Relaxed structures: Ag(001) on TeO2(101) (paratellurite structure)

The metal film is strained to fit the substrate, and the learned potential PET-MAD placed it. DFT then relaxed the substrate's upper half and the film's two nearest planes, with the rest of the film rigid.

The substrate's slab alone (48 O and 24 Te atoms), relaxed in r2SCAN+rVV10:
72
Lattice="-9.0077 0 0 0 -9.5752 0 0 0 30.3224" pbc="T T F"
O -5.053 -8.703 5.5
O -5.053 -3.915 5.5
Te -6.805 -9.536 5.586
Te -6.805 -4.748 5.586
O -8.861 -5.513 5.708
O -8.861 -0.725 5.708
O -2.329 -8.874 5.995
O -2.329 -4.086 5.995
Te -3.59 -7.512 6.303
Te -3.59 -2.725 6.303
O -7.541 -8.177 6.652
O -7.541 -3.389 6.652
O -6.134 -5.863 7.035
O -6.134 -1.076 7.035
Te -0.887 -4.992 7.188
Te -0.887 -0.204 7.188
O -2.133 -6.391 7.422
O -2.133 -1.604 7.422
O -4.24 -7.904 8.042
O -4.24 -3.116 8.042
Te -6.954 -7.071 8.329
O -8.699 -6.436 8.345
Te -6.954 -2.284 8.329
O -8.699 -1.649 8.345
Te -3.885 -9.473 9.475
Te -3.885 -4.686 9.475
O -2.103 -8.919 9.65
O -6.538 -5.468 9.624
O -2.103 -4.131 9.65
O -6.538 -0.681 9.624
O -8.51 -8.469 10.205
O -8.51 -3.682 10.205
Te -0.969 -7.296 10.493
Te -0.969 -2.509 10.493
O -4.771 -8.334 10.691
O -4.771 -3.546 10.691
O -3.421 -5.917 11.153
O -3.421 -1.129 11.153
Te -7.202 -4.918 11.335
Te -7.202 -0.131 11.335
O -8.684 -6.075 11.61
O -8.684 -1.288 11.61
O -1.656 -7.864 12.178
O -6.092 -6.536 12.158
O -1.656 -3.077 12.178
O -6.092 -1.749 12.158
Te -4.302 -7.085 12.337
Te -4.302 -2.297 12.337
Te -1.244 -9.464 13.474
O -8.506 -8.832 13.464
Te -1.244 -4.676 13.474
O -8.506 -4.045 13.464
O -3.966 -5.528 13.782
O -3.966 -0.74 13.782
O -6.07 -8.793 14.394
O -6.07 -4.006 14.394
Te -7.313 -7.392 14.627
Te -7.313 -2.604 14.627
O -2.067 -8.257 14.767
O -2.067 -3.469 14.767
O -0.668 -5.787 15.152
O -0.668 -0.999 15.152
Te -4.614 -5.128 15.517
Te -4.614 -0.341 15.517
O -5.88 -6.486 15.829
O -5.88 -1.698 15.829
O -8.351 -7.911 16.101
O -8.351 -3.123 16.101
Te -1.4 -7.146 16.22
Te -1.4 -2.358 16.22
O -3.154 -6.318 16.32
O -3.154 -1.53 16.32

The strained film alone (40 Ag atoms), relaxed in r2SCAN+rVV10:
40
Lattice="-9.0077 0 0 0 -9.5752 0 0 0 30.3224" pbc="T T F"
Ag -2.175 -8.78 18.683
Ag -8.481 -7.822 18.683
Ag -5.778 -6.865 18.683
Ag -3.076 -5.907 18.683
Ag -0.374 -4.95 18.683
Ag -6.679 -3.992 18.683
Ag -3.977 -3.035 18.683
Ag -1.274 -2.077 18.683
Ag -7.58 -1.12 18.683
Ag -4.878 -0.162 18.683
Ag -6.678 -8.779 20.629
Ag -3.976 -7.822 20.629
Ag -1.274 -6.864 20.629
Ag -7.579 -5.907 20.629
Ag -4.877 -4.949 20.629
Ag -2.174 -3.991 20.629
Ag -8.48 -3.034 20.629
Ag -5.777 -2.076 20.629
Ag -3.075 -1.119 20.629
Ag -0.373 -0.161 20.629
Ag -2.171 -8.776 22.623
Ag -8.476 -7.819 22.623
Ag -5.774 -6.861 22.623
Ag -3.071 -5.903 22.623
Ag -0.369 -4.946 22.623
Ag -6.674 -3.988 22.623
Ag -3.972 -3.031 22.623
Ag -1.27 -2.073 22.623
Ag -7.575 -1.116 22.623
Ag -4.873 -0.158 22.623
Ag -6.675 -8.776 24.661
Ag -3.972 -7.818 24.661
Ag -1.27 -6.861 24.661
Ag -7.575 -5.903 24.661
Ag -4.873 -4.946 24.661
Ag -2.171 -3.988 24.661
Ag -8.476 -3.031 24.661
Ag -5.774 -2.073 24.661
Ag -3.071 -1.116 24.661
Ag -0.369 -0.158 24.661
